Relaxed structures from a DFT study of Au on Te's site in free-standing monolayer 2H-MoTe2

They can include metastable forms and reference structures, such as a clean host or a free molecule. Learned potentials proposed many of the starting structures, and made any amorphous part.

A slab (AuMo36Te71, charge -2, net moment 3 μB), relaxed in r2SCAN+rVV10:
108
Lattice="21.2375 0 0 -10.6187 18.3922 0 0 0 20" pbc="T T F"
Te -0.005 2.042 8.225
Te 3.56 2.038 8.176
Te 7.083 2.043 8.235
Te 14.144 2.042 8.231
Te 17.67 2.041 8.171
Te -1.781 5.141 8.164
Te 1.773 5.135 8.173
Te -3.545 8.185 8.235
Te -0.003 8.182 8.244
Te 3.539 8.181 8.236
Te -1.773 11.245 8.239
Te 1.766 11.244 8.242
Te -7.074 14.297 8.234
Te -3.538 14.302 8.239
Te 3.533 14.302 8.241
Te 7.069 14.296 8.231
Te -8.83 17.346 8.164
Te 8.831 17.349 8.169
Te -5.307 17.367 8.244
Te -1.77 17.368 8.242
Te 1.762 17.368 8.242
Te 5.305 17.369 8.25
Te 10.615 2.044 8.258
Te 5.301 5.106 8.253
Te 8.845 5.108 8.253
Te 12.386 5.109 8.253
Te 15.93 5.105 8.255
Te 7.075 8.174 8.252
Te 10.616 8.175 8.265
Te 14.155 8.175 8.25
Te -5.312 11.24 8.258
Te 5.306 11.239 8.258
Te 8.845 11.24 8.252
Te 12.386 11.239 8.25
Te -0.003 14.305 8.253
Te 10.615 14.311 8.256
Mo 1.832 3.108 9.937
Mo 19.394 3.122 9.932
Mo 10.626 18.3 9.933
Mo 3.51 0.008 10.002
Mo 7.085 0.006 10.03
Mo 14.143 0.01 10.03
Mo 17.728 0.018 10.002
Mo 5.297 3.036 10.019
Mo 15.931 3.028 10.016
Mo 8.836 3.063 10.042
Mo 12.396 3.063 10.041
Mo -3.506 6.138 10.017
Mo -0.008 6.105 10.002
Mo 3.505 6.136 10.019
Mo 7.075 6.131 10.04
Mo 10.616 6.124 10.047
Mo 14.153 6.135 10.039
Mo -1.78 9.206 10.029
Mo 1.775 9.201 10.03
Mo 5.3 9.188 10.042
Mo 8.839 9.2 10.047
Mo 12.393 9.201 10.047
Mo 15.929 9.187 10.041
Mo -3.533 12.267 10.039
Mo -0.005 12.255 10.037
Mo 3.528 12.265 10.039
Mo 7.08 12.271 10.041
Mo 10.617 12.257 10.039
Mo 14.15 12.269 10.04
Mo -5.308 15.316 10.029
Mo -1.78 15.329 10.037
Mo 1.772 15.329 10.037
Mo 5.308 15.31 10.03
Mo -8.826 15.354 10.017
Mo 8.816 15.351 10.016
Mo -0.004 18.384 10.039
Au -0.012 2.035 11.626
Te 3.482 2.041 11.799
Te 7.059 2.041 11.827
Te 10.616 2.041 11.825
Te 14.171 2.041 11.829
Te 17.75 2.046 11.8
Te -1.746 5.071 11.808
Te 1.737 5.066 11.802
Te 5.28 5.094 11.801
Te 8.838 5.105 11.835
Te 12.393 5.105 11.835
Te 15.952 5.092 11.794
Te -3.531 8.162 11.824
Te -0.004 8.154 11.797
Te 3.525 8.161 11.827
Te 7.069 8.17 11.836
Te 10.617 8.175 11.831
Te 14.162 8.17 11.836
Te -5.31 11.241 11.823
Te -1.772 11.236 11.831
Te 1.765 11.235 11.83
Te 5.304 11.241 11.824
Te 8.846 11.248 11.835
Te 12.386 11.248 11.836
Te -7.086 14.321 11.825
Te -3.545 14.308 11.831
Te -0.003 14.305 11.822
Te 3.539 14.308 11.83
Te 7.081 14.32 11.828
Te 10.615 14.336 11.793
Te -8.872 17.411 11.808
Te -5.331 17.381 11.796
Te -1.779 17.371 11.83
Te 1.771 17.371 11.829
Te 5.328 17.383 11.79
Te 8.874 17.415 11.803

A slab (AuMo36Te71, charge -2, net moment 1 μB), relaxed in HSE06:
108
Lattice="21.0747 0 0 -10.5374 18.2512 0 0 0 20" pbc="T T F"
Te 3.568 1.997 8.147
Te -1.78 5.178 8.13
Te -0.004 2.01 8.247
Te 7.043 2.02 8.248
Te 14.066 2.025 8.236
Te 1.706 5.078 8.233
Te 3.496 8.111 8.233
Te 14.047 8.113 8.25
Te -0.01 8.175 8.217
Te -1.76 11.185 8.233
Te 1.752 11.17 8.249
Te -7.007 14.18 8.225
Te -3.5 14.199 8.245
Te 0.003 14.206 8.249
Te 3.504 14.19 8.239
Te -8.755 17.206 8.185
Te -5.251 17.224 8.245
Te -1.741 17.237 8.239
Te 5.258 17.223 8.235
Te 8.745 17.175 8.164
Te 10.55 2.027 8.261
Te 17.622 2.031 8.271
Te 5.245 5.052 8.26
Te 8.777 5.063 8.253
Te 12.3 5.065 8.27
Te 15.817 5.07 8.254
Te -3.522 8.144 8.259
Te 7.011 8.098 8.265
Te 10.532 8.103 8.267
Te 5.258 11.142 8.259
Te 8.773 11.141 8.252
Te 12.292 11.146 8.259
Te -5.27 11.163 8.255
Te 7.006 14.172 8.251
Te 10.537 14.189 8.261
Te 1.762 17.239 8.256
Mo 1.871 2.985 9.937
Mo 10.499 18.1 9.934
Mo 3.521 0.011 10.001
Mo 14.058 0.007 10.032
Mo 5.257 2.995 10.02
Mo 8.789 3.043 10.042
Mo 12.317 3.025 10.042
Mo 15.803 3.034 10.021
Mo -1.711 3.285 9.952
Mo -3.484 6.099 10.024
Mo 3.476 6.096 10.016
Mo 7.018 6.063 10.039
Mo 10.527 6.072 10.047
Mo 14.061 6.097 10.04
Mo -0.098 6.168 10
Mo 1.753 9.141 10.025
Mo 5.242 9.111 10.039
Mo 8.771 9.122 10.046
Mo 12.298 9.117 10.045
Mo 15.787 9.141 10.04
Mo -1.751 9.18 10.026
Mo 7.02 12.148 10.041
Mo 10.528 12.149 10.036
Mo -7.024 12.178 10.037
Mo -3.503 12.18 10.035
Mo -0.011 12.182 10.034
Mo 3.505 12.178 10.037
Mo -8.732 15.205 10.01
Mo -5.263 15.188 10.026
Mo -1.75 15.221 10.035
Mo 1.762 15.205 10.036
Mo 5.242 15.194 10.031
Mo 8.752 15.211 10.022
Mo -3.487 18.24 10.029
Mo 0 18.244 10.039
Mo 7.04 18.166 10.014
Au -0.029 1.989 11.642
Te 17.686 2.043 11.716
Te 1.665 5.014 11.733
Te 3.49 1.999 11.831
Te 7.019 2.017 11.814
Te 10.549 2.024 11.823
Te 14.087 2.023 11.83
Te 5.221 5.043 11.793
Te 8.769 5.06 11.834
Te 12.307 5.062 11.819
Te 15.835 5.06 11.803
Te -3.507 8.13 11.802
Te -0.009 8.149 11.814
Te 3.481 8.09 11.822
Te 7.004 8.095 11.82
Te 10.532 8.105 11.826
Te 14.054 8.111 11.836
Te 5.255 11.142 11.82
Te 8.776 11.15 11.832
Te -5.268 11.167 11.821
Te -1.758 11.176 11.83
Te 1.749 11.16 11.815
Te 12.292 11.156 11.821
Te -7.02 14.204 11.826
Te -3.508 14.205 11.82
Te 0.002 14.204 11.821
Te 3.508 14.193 11.831
Te 7.015 14.192 11.813
Te 10.546 14.211 11.784
Te -5.274 17.236 11.79
Te -1.751 17.238 11.83
Te 1.768 17.24 11.816
Te 5.274 17.23 11.815
Te 8.792 17.237 11.828
Te -8.799 17.262 11.777
Te -1.733 5.13 11.87

A slab (AuMo36Te71, charge -2, net moment 1 μB), relaxed in HSE06:
108
Lattice="21.0747 0 0 -10.5374 18.2512 0 0 0 20" pbc="T T F"
Te 3.619 1.994 8.131
Te 8.726 17.204 8.146
Te -0.012 2.04 8.246
Te 14.028 2.019 8.225
Te 17.522 2.02 8.185
Te -1.791 5.131 8.165
Te 8.784 5.071 8.25
Te -0.007 8.127 8.236
Te 3.502 8.098 8.236
Te -1.756 11.163 8.239
Te -7.017 14.209 8.233
Te -3.496 14.19 8.249
Te 0.008 14.186 8.249
Te 3.505 14.182 8.239
Te 7.009 14.183 8.248
Te -5.209 17.213 8.217
Te -1.727 17.224 8.233
Te 1.754 17.224 8.244
Te 5.248 17.227 8.245
Te -8.748 17.276 8.233
Te 7.058 2.02 8.259
Te 10.546 2.023 8.255
Te 1.73 5.017 8.272
Te 5.264 5.06 8.255
Te 12.288 5.074 8.259
Te 15.801 5.072 8.261
Te -3.523 8.139 8.251
Te 7.018 8.108 8.27
Te 10.533 8.12 8.268
Te 14.043 8.124 8.252
Te 1.755 11.147 8.257
Te 5.262 11.142 8.261
Te -5.273 11.167 8.259
Te 8.778 11.16 8.253
Te 12.289 11.171 8.264
Te 10.534 14.225 8.26
Mo 19.208 3.148 9.934
Mo 10.43 18.18 9.936
Mo 3.635 0.042 10
Mo 14.029 0.005 10.025
Mo 1.943 2.881 9.952
Mo 5.269 3.009 10.024
Mo 8.804 3.05 10.04
Mo 12.303 3.035 10.037
Mo 15.778 3.001 10.01
Mo -3.496 6.107 10.023
Mo -0.081 6.112 10.015
Mo 3.507 6.09 10.022
Mo 7.031 6.067 10.041
Mo 10.528 6.083 10.045
Mo 14.038 6.1 10.036
Mo 1.758 9.115 10.033
Mo 5.243 9.113 10.043
Mo 8.776 9.14 10.047
Mo 12.296 9.136 10.046
Mo 15.792 9.138 10.041
Mo -1.757 9.155 10.032
Mo -7.024 12.197 10.039
Mo -3.499 12.169 10.037
Mo -0.007 12.163 10.037
Mo 3.507 12.171 10.039
Mo 7.023 12.16 10.042
Mo 10.523 12.183 10.039
Mo -8.752 15.234 10.016
Mo -5.253 15.203 10.025
Mo -1.738 15.211 10.034
Mo 1.763 15.197 10.035
Mo 5.246 15.192 10.029
Mo 8.746 15.242 10.02
Mo -3.468 18.219 10.026
Mo 0.006 18.236 10.035
Mo 7.03 18.238 10
Au -0.018 2.072 11.643
Te 1.708 4.954 11.717
Te -8.784 17.344 11.733
Te 7.038 2.013 11.802
Te 10.549 2.02 11.821
Te 14.056 2.019 11.826
Te 17.593 2.03 11.777
Te 5.246 5.049 11.803
Te -1.761 5.059 11.828
Te 8.779 5.066 11.836
Te 12.297 5.069 11.821
Te 15.816 5.053 11.784
Te -3.511 8.121 11.814
Te -0.009 8.11 11.815
Te 3.49 8.081 11.831
Te 7.013 8.103 11.82
Te 10.535 8.119 11.826
Te 14.049 8.117 11.832
Te 1.753 11.141 11.817
Te 5.26 11.145 11.823
Te -5.271 11.17 11.82
Te -1.756 11.158 11.832
Te 8.78 11.168 11.834
Te 12.29 11.179 11.82
Te -7.028 14.233 11.821
Te -3.503 14.197 11.816
Te 0.007 14.189 11.821
Te 3.51 14.19 11.831
Te 7.019 14.205 11.814
Te 10.538 14.249 11.792
Te -5.231 17.225 11.813
Te -1.736 17.227 11.83
Te 1.762 17.228 11.82
Te 5.27 17.242 11.79
Te 8.768 17.271 11.83
Te 3.554 1.977 11.869

A slab (AuMo36Te71, charge -2, net moment 1 μB), relaxed in HSE06:
108
Lattice="21.0747 0 0 -10.5374 18.2512 0 0 0 20" pbc="T T F"
Te 3.619 1.996 8.131
Te 8.724 17.204 8.146
Te -0.012 2.041 8.246
Te 14.028 2.02 8.225
Te 17.522 2.02 8.185
Te -1.79 5.131 8.166
Te 8.784 5.071 8.25
Te -0.007 8.128 8.236
Te 3.502 8.1 8.235
Te -1.757 11.163 8.24
Te -7.018 14.21 8.234
Te -3.496 14.19 8.25
Te 0.007 14.186 8.25
Te 3.504 14.182 8.239
Te 7.009 14.183 8.248
Te -5.209 17.214 8.218
Te -1.728 17.224 8.234
Te 1.753 17.224 8.244
Te 5.247 17.227 8.245
Te -8.749 17.278 8.235
Te 7.058 2.02 8.258
Te 10.546 2.023 8.255
Te 1.731 5.02 8.269
Te 5.265 5.061 8.254
Te 12.289 5.074 8.259
Te 15.802 5.072 8.262
Te -3.523 8.139 8.252
Te 7.018 8.109 8.269
Te 10.534 8.12 8.268
Te 14.043 8.124 8.253
Te 1.754 11.147 8.256
Te 5.262 11.143 8.261
Te -5.273 11.168 8.26
Te 8.779 11.16 8.254
Te 12.289 11.172 8.265
Te 10.534 14.225 8.261
Mo 19.208 3.147 9.934
Mo 10.427 18.181 9.936
Mo 3.635 0.044 10.001
Mo 14.028 0.005 10.026
Mo 1.944 2.886 9.951
Mo 5.27 3.01 10.024
Mo 12.303 3.035 10.037
Mo 15.778 3 10.01
Mo 8.804 3.05 10.04
Mo -3.495 6.107 10.024
Mo -0.079 6.112 10.015
Mo 3.507 6.092 10.021
Mo 7.032 6.068 10.04
Mo 10.528 6.083 10.045
Mo 14.039 6.1 10.037
Mo 1.758 9.115 10.033
Mo 5.243 9.114 10.042
Mo 8.777 9.14 10.047
Mo 12.296 9.136 10.046
Mo 15.793 9.138 10.042
Mo -1.757 9.155 10.032
Mo -7.024 12.198 10.04
Mo -3.5 12.169 10.038
Mo -0.007 12.164 10.037
Mo 3.506 12.171 10.039
Mo 7.022 12.16 10.042
Mo 10.524 12.184 10.04
Mo -8.752 15.235 10.017
Mo -5.254 15.204 10.026
Mo -1.739 15.211 10.034
Mo 1.762 15.197 10.035
Mo 5.245 15.192 10.029
Mo 8.745 15.243 10.02
Mo -3.468 18.22 10.026
Mo 0.006 18.236 10.035
Mo 7.028 18.237 10.001
Au -0.017 2.072 11.643
Te 1.71 4.957 11.718
Te -8.786 17.346 11.732
Te 7.039 2.014 11.803
Te 10.549 2.02 11.821
Te 14.055 2.019 11.826
Te 17.593 2.029 11.777
Te -1.76 5.058 11.828
Te 5.247 5.05 11.803
Te 8.779 5.066 11.836
Te 12.297 5.069 11.822
Te 15.817 5.053 11.784
Te -3.51 8.121 11.815
Te -0.008 8.111 11.815
Te 3.49 8.083 11.831
Te 7.013 8.104 11.819
Te 10.535 8.119 11.826
Te 14.049 8.117 11.833
Te 1.753 11.142 11.817
Te 5.26 11.146 11.823
Te -5.272 11.171 11.821
Te -1.756 11.158 11.832
Te 8.78 11.168 11.834
Te 12.29 11.18 11.821
Te -7.028 14.233 11.823
Te -3.503 14.198 11.817
Te 0.006 14.189 11.822
Te 3.51 14.19 11.831
Te 7.018 14.205 11.814
Te 10.538 14.25 11.793
Te -5.232 17.227 11.814
Te -1.736 17.228 11.83
Te 1.762 17.228 11.82
Te 5.269 17.242 11.79
Te 8.766 17.271 11.831
Te 3.553 1.98 11.869

A slab (AuMo36Te71, charge +1), relaxed in rev-vdW-DF2:
108
Lattice="21.2289 0 0 -10.6145 18.3848 0 0 0 20" pbc="T T F"
Te 3.536 2.065 8.15
Te 0 2.044 8.176
Te 7.078 2.05 8.208
Te 10.615 2.047 8.23
Te 14.153 2.05 8.208
Te 17.693 2.066 8.152
Te -1.785 5.096 8.153
Te 1.785 5.096 8.153
Te 5.303 5.105 8.231
Te 8.847 5.11 8.219
Te 12.383 5.11 8.218
Te 15.926 5.106 8.231
Te -3.544 8.169 8.209
Te 0.001 8.152 8.233
Te 3.545 8.169 8.209
Te 7.079 8.171 8.218
Te 10.614 8.172 8.229
Te 14.15 8.171 8.218
Te -5.31 11.233 8.231
Te -1.77 11.231 8.215
Te 1.771 11.231 8.215
Te 5.31 11.233 8.231
Te 8.847 11.234 8.218
Te 12.382 11.234 8.219
Te -7.081 14.295 8.208
Te -3.542 14.3 8.214
Te 0.001 14.299 8.229
Te 3.543 14.299 8.214
Te 7.081 14.295 8.209
Te 10.614 14.305 8.23
Te -8.865 17.356 8.151
Te -5.326 17.374 8.234
Te -1.771 17.367 8.214
Te 1.773 17.367 8.215
Te 5.326 17.374 8.233
Te 8.863 17.357 8.151
Mo 3.457 0.048 9.991
Mo 7.077 0.02 10.023
Mo 14.153 0.021 10.024
Mo 17.771 0.049 9.992
Mo 5.285 3.036 10.019
Mo 15.944 3.037 10.019
Mo 1.786 3.075 9.955
Mo 8.832 3.072 10.032
Mo 12.399 3.072 10.032
Mo 19.444 3.076 9.956
Mo 0 6.037 9.994
Mo -3.502 6.123 10.02
Mo 3.502 6.123 10.02
Mo 7.082 6.133 10.032
Mo 10.614 6.124 10.035
Mo 14.147 6.133 10.032
Mo -1.786 9.183 10.025
Mo 1.787 9.184 10.025
Mo 5.307 9.176 10.033
Mo 8.84 9.196 10.035
Mo 12.389 9.195 10.035
Mo 15.922 9.177 10.033
Mo 0.001 12.241 10.029
Mo -3.532 12.26 10.03
Mo 3.533 12.26 10.031
Mo 7.09 12.265 10.033
Mo 10.614 12.251 10.031
Mo 14.14 12.265 10.032
Mo -5.323 15.31 10.023
Mo -1.782 15.328 10.028
Mo 1.783 15.328 10.029
Mo 5.323 15.311 10.024
Mo -8.832 15.355 10.018
Mo 8.832 15.356 10.019
Mo 0 18.379 10.03
Mo 10.613 18.366 9.954
Au 0.001 2.042 11.764
Te 3.481 2.048 11.824
Te 7.061 2.046 11.843
Te 10.615 2.045 11.833
Te 14.169 2.047 11.844
Te 17.748 2.049 11.825
Te -1.744 5.057 11.825
Te 1.744 5.056 11.825
Te 5.295 5.1 11.818
Te 8.843 5.107 11.848
Te 12.386 5.108 11.849
Te 15.934 5.101 11.819
Te 0.001 8.122 11.799
Te -3.533 8.157 11.844
Te 3.534 8.156 11.844
Te 10.614 8.172 11.842
Te 14.154 8.17 11.85
Te -5.308 11.235 11.833
Te -1.768 11.225 11.841
Te 1.769 11.225 11.842
Te 5.309 11.234 11.833
Te 8.847 11.238 11.849
Te 12.382 11.238 11.848
Te -7.087 14.312 11.843
Te -3.547 14.305 11.841
Te 0 14.3 11.828
Te 3.547 14.305 11.842
Te 7.087 14.312 11.842
Te 10.614 14.315 11.818
Te -8.878 17.412 11.824
Te -5.351 17.389 11.795
Te -1.778 17.369 11.84
Te 1.779 17.369 11.84
Te 5.351 17.389 11.797
Te 8.877 17.412 11.824
Te 7.076 8.169 11.85

A slab (AuMo36Te71, net moment 1 μB), relaxed in rev-vdW-DF2:
108
Lattice="21.2289 0 0 -10.6145 18.3848 0 0 0 20" pbc="T T F"
Te -1.787 5.134 8.137
Te -8.833 17.333 8.139
Te -0.022 2.03 8.209
Te 7.069 2.046 8.227
Te 10.609 2.045 8.245
Te 14.148 2.047 8.22
Te 3.522 2.056 8.184
Te 17.683 2.055 8.174
Te 1.774 5.088 8.183
Te 5.293 5.099 8.25
Te 8.838 5.106 8.238
Te 12.379 5.108 8.233
Te 15.925 5.109 8.237
Te -3.545 8.184 8.213
Te 0.001 8.165 8.238
Te 3.539 8.164 8.227
Te 7.073 8.165 8.239
Te 10.61 8.169 8.244
Te 14.148 8.173 8.226
Te -5.307 11.236 8.236
Te -1.767 11.24 8.22
Te 1.773 11.236 8.226
Te 5.308 11.23 8.247
Te 8.844 11.231 8.235
Te 12.382 11.231 8.228
Te -7.069 14.287 8.214
Te -3.534 14.3 8.221
Te 0.004 14.302 8.238
Te 3.543 14.3 8.229
Te 7.078 14.293 8.223
Te 10.618 14.3 8.24
Te 8.852 17.35 8.174
Te -5.315 17.368 8.24
Te -1.768 17.366 8.226
Te 1.772 17.366 8.228
Te 5.321 17.37 8.241
Mo 3.473 0.02 10.005
Mo 7.081 0.01 10.036
Mo 14.151 0.013 10.036
Mo 17.742 0.029 10.013
Mo 5.279 3.035 10.039
Mo 15.933 3.044 10.024
Mo 1.76 3.061 9.984
Mo 8.827 3.067 10.048
Mo 12.393 3.068 10.044
Mo -1.806 3.155 9.951
Mo -3.499 6.141 10.018
Mo -0.014 6.066 10.004
Mo 3.499 6.12 10.039
Mo 10.61 6.121 10.049
Mo 14.147 6.137 10.038
Mo -1.785 9.197 10.029
Mo 1.781 9.193 10.036
Mo 5.301 9.176 10.049
Mo 12.388 9.195 10.044
Mo 15.92 9.184 10.037
Mo 0.001 12.248 10.038
Mo 10.619 12.247 10.041
Mo -3.529 12.262 10.036
Mo 3.531 12.261 10.044
Mo 7.085 12.262 10.047
Mo 14.145 12.26 10.039
Mo -8.814 15.348 10.021
Mo -5.312 15.304 10.03
Mo -1.777 15.326 10.038
Mo 1.781 15.327 10.041
Mo 5.317 15.312 10.037
Mo 8.834 15.341 10.027
Mo -10.557 18.307 9.952
Mo -0.001 18.377 10.043
Mo 7.072 6.126 10.05
Mo 8.837 9.193 10.05
Au -0.054 2.012 11.724
Te 3.469 2.031 11.834
Te 10.613 2.042 11.846
Te 17.754 2.064 11.818
Te -1.751 5.087 11.849
Te 1.724 5.056 11.835
Te 5.283 5.093 11.84
Te 15.942 5.106 11.818
Te -0.004 8.138 11.809
Te -3.534 8.165 11.845
Te -5.305 11.236 11.84
Te -1.768 11.231 11.848
Te 5.306 11.234 11.847
Te -7.079 14.306 11.847
Te -3.542 14.303 11.849
Te 0.001 14.3 11.84
Te 10.624 14.317 11.821
Te -5.339 17.377 11.809
Te 5.34 17.383 11.818
Te 8.894 17.408 11.821
Te 7.056 2.038 11.856
Te 14.17 2.046 11.851
Te 8.838 5.103 11.862
Te 12.389 5.107 11.856
Te 3.524 8.156 11.856
Te 7.07 8.166 11.863
Te 10.614 8.17 11.852
Te 14.156 8.171 11.855
Te 1.767 11.23 11.853
Te 8.848 11.239 11.859
Te 12.386 11.237 11.856
Te 3.546 14.305 11.854
Te 7.088 14.313 11.853
Te -8.856 17.389 11.851
Te -1.775 17.364 11.852
Te 1.778 17.368 11.852

A slab (AuMo36Te71, charge -1, net moment 2 μB), relaxed in rev-vdW-DF2:
108
Lattice="21.2289 0 0 -10.6145 18.3848 0 0 0 20" pbc="T T F"
Te 0.003 2.043 8.221
Te 3.561 2.039 8.153
Te 7.086 2.04 8.211
Te 10.616 2.042 8.234
Te 14.146 2.041 8.211
Te 17.671 2.04 8.154
Te -1.775 5.127 8.154
Te 1.779 5.127 8.153
Te 5.301 5.102 8.234
Te 8.846 5.107 8.226
Te 12.385 5.107 8.226
Te 15.931 5.103 8.235
Te -3.54 8.179 8.211
Te 0.001 8.172 8.227
Te 3.541 8.179 8.211
Te 7.076 8.17 8.225
Te 10.615 8.171 8.239
Te 14.154 8.171 8.226
Te -5.307 11.236 8.235
Te -1.769 11.24 8.215
Te 1.768 11.24 8.215
Te 5.306 11.235 8.234
Te 8.845 11.235 8.226
Te 12.383 11.236 8.226
Te -7.071 14.293 8.211
Te -3.534 14.297 8.215
Te 0 14.299 8.228
Te 3.533 14.297 8.214
Te 7.07 14.293 8.211
Te 10.614 14.308 8.234
Te -8.832 17.346 8.154
Te 8.831 17.346 8.152
Te -5.306 17.363 8.228
Te -1.765 17.36 8.215
Te 1.766 17.36 8.215
Te 5.306 17.363 8.227
Mo 1.848 3.11 9.945
Mo 19.386 3.107 9.945
Mo 10.612 18.296 9.945
Mo 3.507 0.018 10.002
Mo 7.092 0.004 10.024
Mo 14.138 0.004 10.024
Mo 17.722 0.018 10
Mo 5.3 3.027 10.015
Mo 15.932 3.028 10.016
Mo 8.837 3.065 10.035
Mo 12.394 3.066 10.034
Mo -3.501 6.139 10.016
Mo 0.003 6.092 10.001
Mo 3.504 6.139 10.015
Mo 7.081 6.131 10.033
Mo 10.616 6.12 10.039
Mo 14.15 6.13 10.033
Mo -5.303 9.184 10.035
Mo -1.78 9.203 10.024
Mo 1.781 9.203 10.024
Mo 5.305 9.183 10.034
Mo 8.839 9.196 10.039
Mo 12.392 9.197 10.039
Mo -7.083 12.264 10.035
Mo -3.527 12.263 10.032
Mo 0 12.25 10.03
Mo 3.526 12.263 10.031
Mo 7.082 12.263 10.034
Mo 10.614 12.252 10.033
Mo -8.819 15.345 10.016
Mo -5.304 15.305 10.024
Mo -1.775 15.324 10.03
Mo 1.775 15.324 10.03
Mo 5.303 15.306 10.023
Mo 8.818 15.346 10.015
Mo 0.001 18.371 10.032
Au 0.004 2.042 11.652
Te 3.492 2.041 11.823
Te 7.064 2.038 11.84
Te 10.616 2.039 11.834
Te 14.167 2.038 11.84
Te 17.74 2.04 11.823
Te -1.741 5.066 11.823
Te 1.746 5.068 11.824
Te 5.284 5.092 11.808
Te 8.84 5.103 11.847
Te 12.392 5.103 11.847
Te 15.949 5.092 11.809
Te 0.001 8.15 11.804
Te -3.526 8.162 11.84
Te 3.528 8.161 11.84
Te 7.071 8.167 11.848
Te 10.615 8.171 11.841
Te 14.16 8.167 11.847
Te -5.304 11.237 11.834
Te -1.767 11.233 11.843
Te 1.766 11.233 11.843
Te 5.304 11.236 11.833
Te 8.845 11.242 11.847
Te 12.383 11.243 11.847
Te -7.079 14.314 11.84
Te -3.539 14.302 11.843
Te 0 14.299 11.832
Te 3.539 14.302 11.843
Te 7.079 14.313 11.839
Te 10.613 14.328 11.809
Te -8.868 17.406 11.823
Te -5.325 17.374 11.804
Te -1.772 17.363 11.843
Te 1.773 17.362 11.843
Te 5.326 17.374 11.804
Te 8.866 17.405 11.824

A slab (AuMo36Te71, charge -2, net moment 1 μB), relaxed in rev-vdW-DF2:
108
Lattice="21.2289 0 0 -10.6145 18.3848 0 0 0 20" pbc="T T F"
Te 3.603 2.027 8.141
Te 17.629 2.027 8.142
Te 7.101 2.035 8.222
Te 10.615 2.038 8.242
Te 14.128 2.034 8.22
Te 0 2.06 8.244
Te -1.773 5.118 8.192
Te 1.773 5.115 8.195
Te 5.305 5.1 8.244
Te 8.848 5.108 8.237
Te 12.381 5.108 8.237
Te 15.924 5.1 8.245
Te -3.54 8.175 8.228
Te 0 8.171 8.231
Te 3.539 8.174 8.227
Te 7.077 8.174 8.244
Te 14.152 8.174 8.244
Te -5.308 11.238 8.248
Te -1.768 11.233 8.231
Te 1.768 11.233 8.231
Te 5.307 11.237 8.248
Te 8.847 11.248 8.243
Te 12.381 11.248 8.244
Te -7.069 14.305 8.226
Te -3.528 14.291 8.226
Te 0 14.29 8.236
Te 3.528 14.29 8.225
Te 7.067 14.303 8.226
Te 10.614 14.331 8.249
Te -8.821 17.371 8.175
Te -5.283 17.354 8.225
Te -1.757 17.351 8.222
Te 1.758 17.35 8.222
Te 5.285 17.354 8.227
Te 8.816 17.364 8.167
Te 10.615 8.178 8.254
Mo 3.563 0.03 10.007
Mo 17.675 0.026 10.006
Mo 5.316 3.016 10.023
Mo 15.913 3.014 10.023
Mo 1.926 3.058 9.952
Mo 8.848 3.065 10.045
Mo 12.383 3.065 10.044
Mo 19.307 3.064 9.952
Mo -3.516 6.137 10.029
Mo -0.002 6.123 10.025
Mo 3.517 6.137 10.029
Mo 7.085 6.127 10.043
Mo 14.144 6.127 10.043
Mo -5.304 9.188 10.049
Mo -1.771 9.199 10.039
Mo 1.771 9.198 10.039
Mo 5.303 9.188 10.049
Mo -0.001 12.248 10.042
Mo -7.08 12.272 10.048
Mo -3.526 12.261 10.045
Mo 3.526 12.261 10.045
Mo 7.08 12.27 10.048
Mo 10.613 12.274 10.048
Mo -5.289 15.309 10.034
Mo -1.768 15.317 10.039
Mo 1.769 15.316 10.039
Mo 5.288 15.307 10.034
Mo -8.817 15.361 10.028
Mo 8.814 15.362 10.028
Mo 10.602 18.316 9.952
Mo -3.509 18.377 10.031
Mo 0 18.367 10.041
Mo 3.509 18.378 10.031
Mo 10.614 6.124 10.052
Mo 8.84 9.205 10.055
Mo 12.389 9.205 10.055
Au 0.001 2.1 11.599
Te 7.078 2.029 11.846
Te 10.615 2.034 11.845
Te 14.153 2.029 11.847
Te -1.753 5.045 11.816
Te 1.752 5.042 11.814
Te 5.289 5.082 11.816
Te 15.941 5.081 11.816
Te 0 8.156 11.833
Te -5.305 11.24 11.848
Te 5.304 11.239 11.848
Te -7.076 14.328 11.848
Te 0 14.293 11.845
Te 7.074 14.326 11.848
Te 10.614 14.356 11.822
Te -8.855 17.441 11.817
Te -5.304 17.369 11.819
Te 5.306 17.369 11.816
Te 8.85 17.435 11.826
Te 3.53 2.025 11.856
Te 17.703 2.024 11.854
Te 8.841 5.103 11.858
Te 12.388 5.103 11.858
Te -3.526 8.158 11.852
Te 3.525 8.157 11.852
Te 7.071 8.167 11.856
Te 10.614 8.176 11.854
Te 14.158 8.167 11.857
Te -1.767 11.229 11.855
Te 1.767 11.228 11.854
Te 8.847 11.255 11.859
Te 12.381 11.256 11.858
Te -3.533 14.299 11.854
Te 3.533 14.298 11.855
Te -1.766 17.355 11.853
Te 1.766 17.355 11.853
